Relaxed structures: amorphous Si28Ge22Se50

A learned potential made each cell by melting and quenching, and DFT then relaxed it at 0 K.

A cell of the glass, with its volume free (22 Ge, 50 Se and 28 Si atoms), relaxed in r2SCAN+rVV10:
100
Lattice="13.9558 0 0 0 13.9558 0 0 0 13.9558" pbc="T T T"
Ge 8.97 13.798 0.034
Se 13.636 1.648 0.383
Ge 11.094 12.583 0.435
Se 9.67 2.038 0.729
Se 6.177 3.291 0.683
Se 10.093 10.435 0.956
Se 3.07 0.046 1.174
Se 12.198 6.407 1.159
Si 3.987 3.554 1.296
Si 13.136 8.48 1.338
Si 8.255 6.316 1.513
Se 6.965 8.259 1.511
Ge 13.003 13.73 1.822
Si 1.679 10.627 2.145
Se 7.759 13.506 2.218
Se 3.491 5.531 2.342
Si 7.015 4.523 2.423
Se 1.147 8.427 2.54
Si 11.566 9.71 2.492
Si 3.444 1.753 2.678
Si 10.383 6.512 2.651
Se 3.84 10.958 2.682
Si 9.216 1.262 2.918
Se 12.273 3.379 3.197
Si 0.38 12.267 3.254
Ge 11.584 1.073 3.468
Si 5.175 4.982 3.787
Se 5.227 1.133 3.927
Se 1.552 2.264 3.861
Ge 8.508 3.347 3.866
Se 10.475 8.364 3.992
Se 12.311 11.277 3.958
Ge 8.762 11.856 4.036
Si 10.552 4.591 4.062
Ge 3.852 9.734 4.841
Se 5.822 6.891 4.873
Se 6.478 10.875 4.877
Se 8.318 0.051 5.258
Ge 5.014 3.079 5.354
Si 1.266 12.631 5.512
Ge 11.937 0.762 5.915
Ge 2.613 2.369 6.018
Ge 7.441 3.522 6.041
Se 11.081 5.547 6.139
Se 1.931 10.579 6.193
Se 2.501 6.423 6.296
Si 6.931 5.847 6.58
Se 13.048 12.633 6.56
Se 2.739 13.949 6.63
Se 9.652 10.755 6.907
Si 9.785 0.434 6.959
Si 7.289 10.978 6.974
Se 8.326 7.559 7.189
Ge 12.773 2.311 7.597
Ge 8.911 2.54 7.748
Si 10.923 3.876 7.716
Ge 1.09 3.134 7.838
Ge 0.997 5.598 7.992
Si 3.885 6.58 8.102
Se 6.638 12.837 8.124
Se 4.434 8.787 8.237
Se 5.607 5.17 8.319
Ge 6.818 9.081 8.332
Se 13.35 7.346 8.361
Si 10.044 12.502 8.358
Ge 12.412 12.727 8.934
Se 4.192 1.56 9.432
Se 12.631 1.015 9.651
Se 2.607 5.748 9.847
Se 13.874 11.048 9.763
Ge 8.243 12.359 9.925
Ge 10.723 4.604 10.029
Se 3.486 11.662 9.967
Ge 8.064 2.192 10.104
Se 8.867 6.112 10.079
Ge 2.131 2.842 10.198
Si 7.242 10.245 10.456
Si 13.091 7.267 10.633
Si 3.72 13.792 10.792
Se 11.266 8.617 10.967
Se 10.079 2.748 11.337
Se 6.418 3.531 11.251
Se 12.697 5.136 11.317
Si 5.207 11.091 11.369
Ge 7.799 0.184 11.605
Si 12.543 10.445 11.554
Se 1.645 0.23 11.724
Si 7.613 5.361 11.851
Se 0.966 7.933 11.891
Se 11.383 12.349 11.945
Se 5.754 6.675 12.093
Se 8.292 9.466 12.3
Se 5.45 13.29 12.311
Si 13.841 9.482 13.241
Se 4.58 9.805 13.152
Se 2.721 3.45 13.339
Si 6.469 8.492 13.252
Se 9.169 5.6 13.515
Si 1.837 1.361 13.732
Se 1.311 11.153 13.868

A cell of the glass, with its volume free (22 Ge, 50 Se and 28 Si atoms), relaxed in r2SCAN+rVV10:
100
Lattice="13.9977 0 0 0 13.9977 0 0 0 13.9977" pbc="T T T"
Se 6.153 10.934 0.064
Se 3.917 3.665 0.29
Si 0.363 8.923 0.509
Se 4.19 7.38 0.601
Se 9.864 6.581 0.686
Si 8.337 11.389 0.708
Se 13.647 11.067 0.826
Se 8.422 13.732 0.837
Se 7.481 3.614 1.344
Se 11.32 3.332 1.367
Se 0.999 5.444 1.496
Si 3.299 5.511 1.52
Ge 4.388 13.992 1.48
Ge 6.371 7.312 1.643
Si 1.609 12.037 1.595
Se 1.032 1.809 1.755
Si 9.465 4.661 1.773
Si 3.315 2.158 1.907
Ge 6.19 9.721 2.378
Ge 0.822 7.59 2.548
Se 8.374 10.747 2.851
Si 1.015 13.849 2.927
Se 2.388 10.378 2.962
Se 12.493 7.453 3.513
Ge 7.24 4.134 3.687
Se 12.917 13.437 3.719
Si 3.862 5.482 3.781
Si 6.066 6.203 3.783
Ge 4.6 13.149 3.782
Si 3.819 3.136 4.031
Se 9.488 4.885 4.044
Ge 4.547 10.666 4.042
Se 6.658 0.329 4.116
Ge 11.699 10.051 4.142
Ge 2.47 7.33 4.505
Si 5.963 2.42 4.812
Ge 2.529 13.96 4.76
Se 10.732 1.809 5.209
Se 7.16 7.421 5.415
Si 12.8 0.931 5.459
Se 9.663 9.664 5.458
Si 2.437 2.157 5.624
Se 0.185 2.756 5.555
Si 13.068 7.389 5.751
Ge 3.724 9.085 5.917
Se 0.977 6.273 6.12
Se 13.016 9.652 6.429
Se 1.73 12.545 6.481
Si 5.467 7.753 6.938
Se 11.38 6.568 7.019
Si 10.89 8.824 7.127
Se 8.682 13.202 7.079
Si 10.293 0.726 7.198
Ge 6.085 2.267 7.196
Se 4.408 5.747 7.41
Se 12.454 13.723 7.432
Si 3.701 1.943 7.589
Ge 2.017 9.697 7.637
Ge 2.986 13.746 8.154
Si 6.037 4.338 8.387
Se 8.095 5.303 8.625
Se 7.792 10.282 8.57
Ge 7.583 0.751 8.754
Se 9.729 2.13 8.822
Se 4.86 12.408 8.767
Se 13.557 3.157 9.089
Si 6.337 8.53 9.062
Ge 2.247 7.6 9.159
Si 9.851 9.444 9.173
Ge 1.693 5.071 9.329
Si 3.396 10.752 9.36
Ge 3.183 3.051 9.69
Se 13.839 8.125 9.815
Ge 12.933 0.753 9.877
Ge 1.421 13.859 10.023
Se 11.4 10.916 10.057
Si 7.61 6.876 10.233
Se 5.369 3.673 10.457
Se 4.723 9.211 10.578
Se 9.678 7.798 10.701
Se 1.777 11.6 10.84
Si 13.291 3.91 11.204
Se 8.386 12.827 11.248
Se 2.594 1.486 11.429
Se 11.383 5.021 11.741
Se 1.146 5.235 11.804
Si 0.313 7.505 11.884
Si 10.295 11.713 11.862
Se 6.941 5.948 12.179
Se 9.171 2.407 12.341
Se 13.217 2.15 12.641
Si 9.416 0.213 12.755
Se 11.541 13.4 12.781
Se 1.954 8.731 12.883
Si 11.212 3.198 13.119
Se 12.678 7.765 13.454
Se 10.001 10.274 13.613
Ge 7.888 7.709 13.66
Ge 6.016 13.507 13.655
Se 2.889 12.808 13.906

A cell of the glass, with its volume free (22 Ge, 50 Se and 28 Si atoms), relaxed in r2SCAN+rVV10:
100
Lattice="14.1177 0 0 0 14.1177 0 0 0 14.1177" pbc="T T T"
Se 0.454 2.271 0.12
Se 9.254 7.364 0.479
Se 5.568 8.306 0.528
Si 10 9.539 0.475
Ge 6.3 0.171 0.766
Se 12.373 4.782 0.831
Ge 2.746 12.483 0.897
Ge 8.768 1.561 1.131
Se 2.036 5.556 1.052
Ge 2.697 1.883 1.596
Se 8.98 3.983 1.798
Si 13.208 2.952 1.88
Se 11.779 1.212 2.046
Se 9.71 10.695 2.349
Se 6.161 12.436 2.282
Se 0.908 8.934 2.437
Se 1.453 14.009 2.488
Se 5.54 3.114 2.733
Se 11.611 7.297 2.737
Si 1.021 5.449 3.152
Ge 13.63 10.889 3.174
Si 13.777 7.332 3.419
Si 7.697 3.23 3.463
Ge 11.51 9.565 3.593
Se 8.454 0.991 3.7
Se 0.279 3.34 3.771
Se 4.585 6.673 3.98
Se 3.535 10.812 4.031
Si 10.764 1.418 4.141
Ge 4.634 12.958 4.097
Ge 3.032 0.816 4.241
Si 5.257 4.555 4.516
Se 7.051 9.973 4.516
Se 11.49 13.328 4.663
Si 2.624 5.823 4.875
Se 7.383 4.377 5.398
Ge 8.148 7.912 5.406
Si 0.098 10.231 5.498
Se 11.066 2.947 5.593
Si 13.892 7.913 5.68
Ge 10.479 8.9 5.735
Si 2.161 11.191 5.789
Ge 1.639 13.601 5.842
Se 3.538 3.952 5.877
Si 7.373 11.466 6.12
Ge 9.63 12.527 6.18
Se 5.872 13.179 6.19
Si 13.277 13.638 6.291
Se 1.61 6.846 6.641
Se 12.009 7.296 6.812
Si 10.924 10.769 7.12
Si 13.125 11.445 7.17
Se 7.25 8.042 7.733
Se 3.172 10.607 7.781
Se 7.956 1.557 7.943
Ge 9.855 0.027 8.006
Se 2.32 0.241 8.032
Ge 12.21 0.846 8.077
Si 7.619 10.21 8.207
Se 12.919 3.271 8.556
Se 9.377 4.821 8.914
Si 9.749 10.526 9.046
Si 2.215 12.278 8.98
Se 4.336 6.958 9.241
Si 14.061 11.921 9.249
Ge 5.938 0.838 9.491
Se 2.574 3.535 9.458
Si 8.451 2.89 9.785
Se 6.166 10.948 9.834
Ge 9.476 12.7 9.922
Si 11.146 3.963 10.02
Ge 12.991 13.874 10.186
Si 0.49 3.116 10.275
Si 2.96 5.615 10.413
Se 10.594 8.932 10.445
Se 0.962 6.715 10.594
Ge 7.182 12.992 10.652
Se 14.084 10.148 10.763
Se 6.555 2.873 10.927
Se 10.239 2.159 11.056
Se 3.154 12.254 11.059
Se 0.593 1.05 11.201
Se 11.857 5.544 11.457
Se 7.296 7.102 11.486
Si 4.992 7.388 11.465
Si 14.075 4.991 11.635
Ge 11.182 12.885 11.585
Ge 11.811 10.47 11.8
Si 1.551 11.115 12.291
Se 4.023 5.453 12.397
Ge 4.715 9.587 12.604
Se 8.431 10.322 13.023
Ge 7.65 12.821 13.139
Se 2.347 9.302 13.319
Si 7.44 8.148 13.49
Se 9.961 13.549 13.557
Se 0.544 12.54 13.689
Se 4.014 0.485 13.918
Se 12.207 9.454 13.892
Si 0.33 4.603 13.966

A cell of the glass, with its volume free (22 Ge, 50 Se and 28 Si atoms), relaxed in r2SCAN+rVV10:
100
Lattice="14.215 0 0 0 14.215 0 0 0 14.215" pbc="T T T"
Se 10.36 9.617 0.235
Si 5.731 1.957 0.4
Si 8.217 4.213 0.43
Si 11.927 11.283 0.382
Se 9.264 13.162 0.38
Ge 14.154 10.306 0.641
Se 0.928 3.119 0.826
Se 3.027 5.915 0.828
Se 12.838 0.272 0.871
Se 9.282 6.163 0.89
Si 4.616 9.322 1.06
Se 6.851 9.541 1.073
Se 6.13 4.025 1.311
Se 13.413 6.384 1.276
Se 2.238 14.116 1.338
Se 9.43 2.531 1.439
Se 5.748 0.255 1.842
Si 0.405 1.224 2.014
Si 3.796 7.526 2.231
Ge 11.34 12.828 2.234
Se 3.616 10.958 2.353
Ge 7.417 7.985 2.931
Si 0.028 9.589 2.921
Si 13.427 7.446 3.29
Ge 2.347 9.124 3.37
Se 3.626 3.024 3.616
Se 12.258 3.018 3.695
Se 5.349 6.771 3.659
Se 11.264 7.571 4.048
Ge 0.235 2.109 4.277
Se 9.547 10.908 4.263
Se 13.156 11.023 4.379
Se 0.628 6.373 4.753
Se 9.081 3.896 4.885
Se 3.263 13.197 4.911
Si 11.339 9.682 4.954
Ge 7.682 9.465 5.054
Se 6.474 1.087 5.295
Ge 1.878 3.826 5.258
Si 4.755 2.558 5.501
Si 10.938 2.692 5.517
Se 10.328 0.462 5.566
Si 2.908 9.262 5.682
Se 14.133 0.305 5.828
Se 6.512 11.604 5.84
Ge 4.068 11.317 6.143
Si 7.568 2.862 6.255
Si 2.08 0.073 6.525
Se 5.832 4.307 6.535
Se 4.124 7.713 6.819
Ge 13.47 5.723 6.903
Se 1.106 9.632 7.042
Se 3.093 2.094 7.094
Ge 8.705 8.659 7.24
Ge 11.099 9.309 7.3
Ge 11.738 3.858 7.523
Se 8.53 6.341 7.557
Si 9.764 0.55 7.765
Si 7.071 11.637 8.132
Se 12.771 12.86 8.245
Se 8.407 2.324 8.328
Ge 12.135 7.327 8.295
Se 1.102 5.063 8.425
Si 3.768 11.93 8.442
Ge 2.632 8.525 8.552
Si 9.074 12.696 8.589
Se 1.932 13.259 8.563
Ge 11.014 11.295 8.695
Ge 10.412 5.595 8.999
Se 7.22 9.545 8.965
Si 11.683 0.49 9.097
Se 12.934 2.389 9.109
Se 5.613 13.091 9.125
Si 1.399 6.843 9.784
Se 3.612 10.225 9.932
Si 13.59 7.914 10.114
Se 14.074 10.11 10.545
Se 8.724 13.157 10.829
Ge 11.751 10.652 10.936
Si 10.813 14.096 11.228
Se 2.511 5.992 11.609
Se 9.056 7.748 11.596
Se 0.907 0.954 12.013
Se 8.159 4.314 12.35
Ge 12.724 7.41 12.256
Si 10.874 8.904 12.337
Se 10.698 1.836 12.352
Se 11.821 5.211 12.421
Ge 12.027 12.482 12.464
Si 9.69 5.927 12.824
Se 7.124 1.161 12.895
Se 4.054 2.229 13.044
Se 3.716 9.168 13.152
Ge 14.198 13.297 13.187
Si 2.269 7.383 13.449
Si 9.242 1.116 13.932
Si 2.073 1.536 13.873
Si 0.03 7.997 14.025
Ge 1.881 11.831 14.046
Ge 6.672 13.088 14.197

A cell of the glass, with its volume free (22 Ge, 50 Se and 28 Si atoms), relaxed in r2SCAN+rVV10:
100
Lattice="13.9681 0 0 0 13.9681 0 0 0 13.9681" pbc="T T T"
Se 10.984 1.795 0.147
Se 13.401 12.781 0.211
Ge 4.126 11.388 0.414
Se 7.591 3.113 0.534
Ge 7.372 9.131 0.509
Se 10.132 5.627 0.6
Ge 12.18 8.984 0.911
Se 4.284 1.836 1.061
Se 2.54 9.69 1.1
Si 3.001 3.72 1.383
Ge 9.711 9.386 1.456
Se 9.905 11.793 1.534
Ge 7.809 5.504 1.562
Se 4.405 5.489 1.731
Si 13.153 11.04 1.713
Se 6.926 12.558 2.228
Ge 10.544 2.138 2.484
Se 1.126 6.709 2.479
Se 6.128 8.804 2.539
Ge 4.24 12.742 2.579
Si 1.266 10.771 2.661
Si 12.956 7.572 2.77
Se 12.233 3.788 2.942
Se 1.67 13.051 2.868
Ge 8.245 3.013 2.986
Se 1.572 3.158 3.074
Si 11.549 11.863 3.13
Ge 7.184 0.774 3.5
Ge 4.657 1.051 3.474
Si 6.42 10.78 3.626
Si 11.628 5.875 3.682
Ge 11.369 0.191 3.873
Ge 9.639 8.897 3.915
Si 1.187 5.178 4.216
Se 9.579 6.526 4.478
Se 4.49 11.382 4.604
Se 1.4 9.83 4.745
Si 13.291 8.879 4.759
Ge 11.375 10.274 4.949
Se 13.395 0.995 5.05
Se 8.021 10.307 5.194
Ge 3.038 1.405 5.425
Si 13.15 5.596 5.418
Ge 1.443 13.307 5.377
Se 2.977 5.495 5.606
Se 6.596 7.059 5.589
Se 7.705 0.069 5.73
Si 9.96 13.807 5.823
Se 6.089 3.588 6.025
Se 13.43 7.53 6.618
Si 2.539 3.507 6.718
Se 12.402 3.984 6.846
Ge 10.578 11.684 6.781
Se 4.609 0.339 6.985
Si 6.764 5.491 7.142
Si 12.748 0.39 7.237
Ge 6.67 8.979 7.241
Se 12.915 12.111 7.388
Se 10.637 1.148 7.603
Si 5.439 2.292 7.78
Si 0.421 3.456 7.826
Se 8.904 5.035 7.872
Se 8.902 8.748 8.355
Se 7.11 12.155 8.407
Se 0.397 1.252 8.58
Si 9.118 10.992 8.641
Se 3.629 3.344 8.731
Se 5.488 6.357 8.857
Se 7.142 1.821 9.279
Se 0.701 4.91 9.624
Si 8.135 3.861 9.674
Si 6.624 5.361 10.598
Se 11.799 2.506 10.692
Si 6.508 12.204 10.659
Si 9.995 11.61 10.78
Se 11.948 12.799 10.79
Si 12.852 4.508 10.946
Se 11.05 5.89 10.897
Se 4.831 13.757 11.139
Si 9.971 3.858 11.224
Se 13.743 8.134 11.209
Se 1.487 11.678 11.204
Se 5.971 10.138 11.312
Se 7.873 6.998 11.554
Se 8.455 13.031 11.712
Se 2.21 2.236 11.823
Se 10.232 9.571 11.852
Se 5.397 4.16 12.109
Si 13.389 11.661 12.191
Se 2.769 6.277 12.306
Si 12.44 9.505 12.464
Ge 3.066 12.874 12.664
Ge 1.913 4.106 13.165
Se 13.558 4.778 13.207
Ge 0.57 7.31 13.382
Si 4.83 5.973 13.468
Ge 6.492 11.254 13.5
Si 9.687 3.612 13.601
Si 6.962 6.921 13.648
Ge 1.914 0.86 13.863

A cell of the glass, with its volume free (22 Ge, 50 Se and 28 Si atoms), relaxed in r2SCAN+rVV10:
100
Lattice="13.9446 0 0 0 13.9446 0 0 0 13.9446" pbc="T T T"
Se 1.815 3.062 0.107
Se 8.167 4.125 0.174
Se 7.699 7.964 0.275
Si 8.718 10.017 0.267
Se 12.065 3.442 0.387
Ge 0.359 8.983 0.696
Se 3.467 13.569 0.722
Si 2.507 5.145 0.811
Se 11.44 6.885 1.209
Si 10.884 10.247 1.215
Se 13.846 13.191 1.219
Si 1.826 12.051 1.273
Se 10.46 12.589 1.384
Se 7.04 13.489 1.516
Si 7.45 11.263 1.823
Se 5.285 10.514 2.075
Ge 12.677 4.986 2.203
Si 4.993 12.768 2.168
Se 5.548 2.603 2.384
Ge 0.457 9.042 3.14
Ge 2.568 5.306 3.247
Se 13.886 2.325 3.301
Se 6.151 7.524 3.413
Ge 11.987 9.543 3.438
Se 1.905 11.265 3.434
Ge 0.423 6.533 3.594
Si 10.028 12.451 3.607
Se 10.856 4.111 3.664
Ge 8.951 5.902 3.708
Ge 0.196 13.22 3.678
Se 8.405 10.865 3.915
Si 4.217 1.637 3.978
Ge 2.185 2.952 3.998
Si 4.785 5.806 4.205
Si 5.993 3.831 4.283
Se 4.482 13.375 4.341
Se 9.401 0.583 4.357
Se 11.997 11.719 4.597
Se 8.014 4.084 5.147
Si 13.477 2.699 5.559
Si 11.993 4.492 5.609
Si 5.911 8.208 5.572
Si 13.171 6.488 5.719
Ge 11.605 8.345 5.686
Se 4.77 10.143 5.748
Se 4.933 2.645 5.917
Ge 9.545 7.012 6.079
Se 1.642 3.009 6.331
Se 4.862 6.398 6.444
Se 1.342 9.219 6.396
Si 9.223 0.253 6.642
Se 12.682 0.894 6.67
Se 7.852 8.76 6.78
Ge 13.105 9.593 7.402
Se 9.905 12.128 7.351
Se 7.119 0.384 7.566
Si 10.895 4.11 7.602
Si 10.773 1.691 7.725
Si 13.768 6.187 7.983
Se 9.379 5.75 8.133
Ge 4.4 9.594 8.054
Si 2.373 8.289 8.186
Se 2.089 5.986 8.287
Se 3.102 13.807 8.277
Se 13.381 11.68 8.539
Se 12.764 4.373 8.952
Ge 6.552 8.884 9.035
Ge 8.297 12.819 9.022
Ge 3.614 11.649 9.227
Se 13.029 8.038 9.336
Se 11.391 1.029 9.844
Ge 1.285 11.224 10.011
Se 5.443 5.191 10.164
Ge 1.283 8.767 10.243
Ge 7.149 11.005 10.238
Si 2.418 0.609 10.344
Se 1.205 2.547 10.313
Se 9.216 3.792 10.69
Si 9.628 13.814 10.745
Si 6.223 7.25 10.819
Se 9.711 8.571 11.016
Se 5.154 12.087 11.021
Se 10.718 11.86 11.323
Se 1.052 13.075 11.487
Se 4.219 1.392 11.569
Si 3.774 5.198 11.722
Se 4.598 8.633 11.749
Ge 2.568 7.279 11.786
Si 2.735 3.095 11.931
Si 8.918 10.562 11.89
Ge 7.403 2.736 12.106
Se 13.406 5.972 12.062
Si 8.246 7.191 12.117
Si 9.35 5.148 12.479
Se 8.688 0.583 12.619
Si 11.549 5.432 13.377
Se 12.45 10.005 13.507
Ge 1.045 6.824 13.67
Se 2.193 10.307 13.807
Se 4.609 5.486 13.87
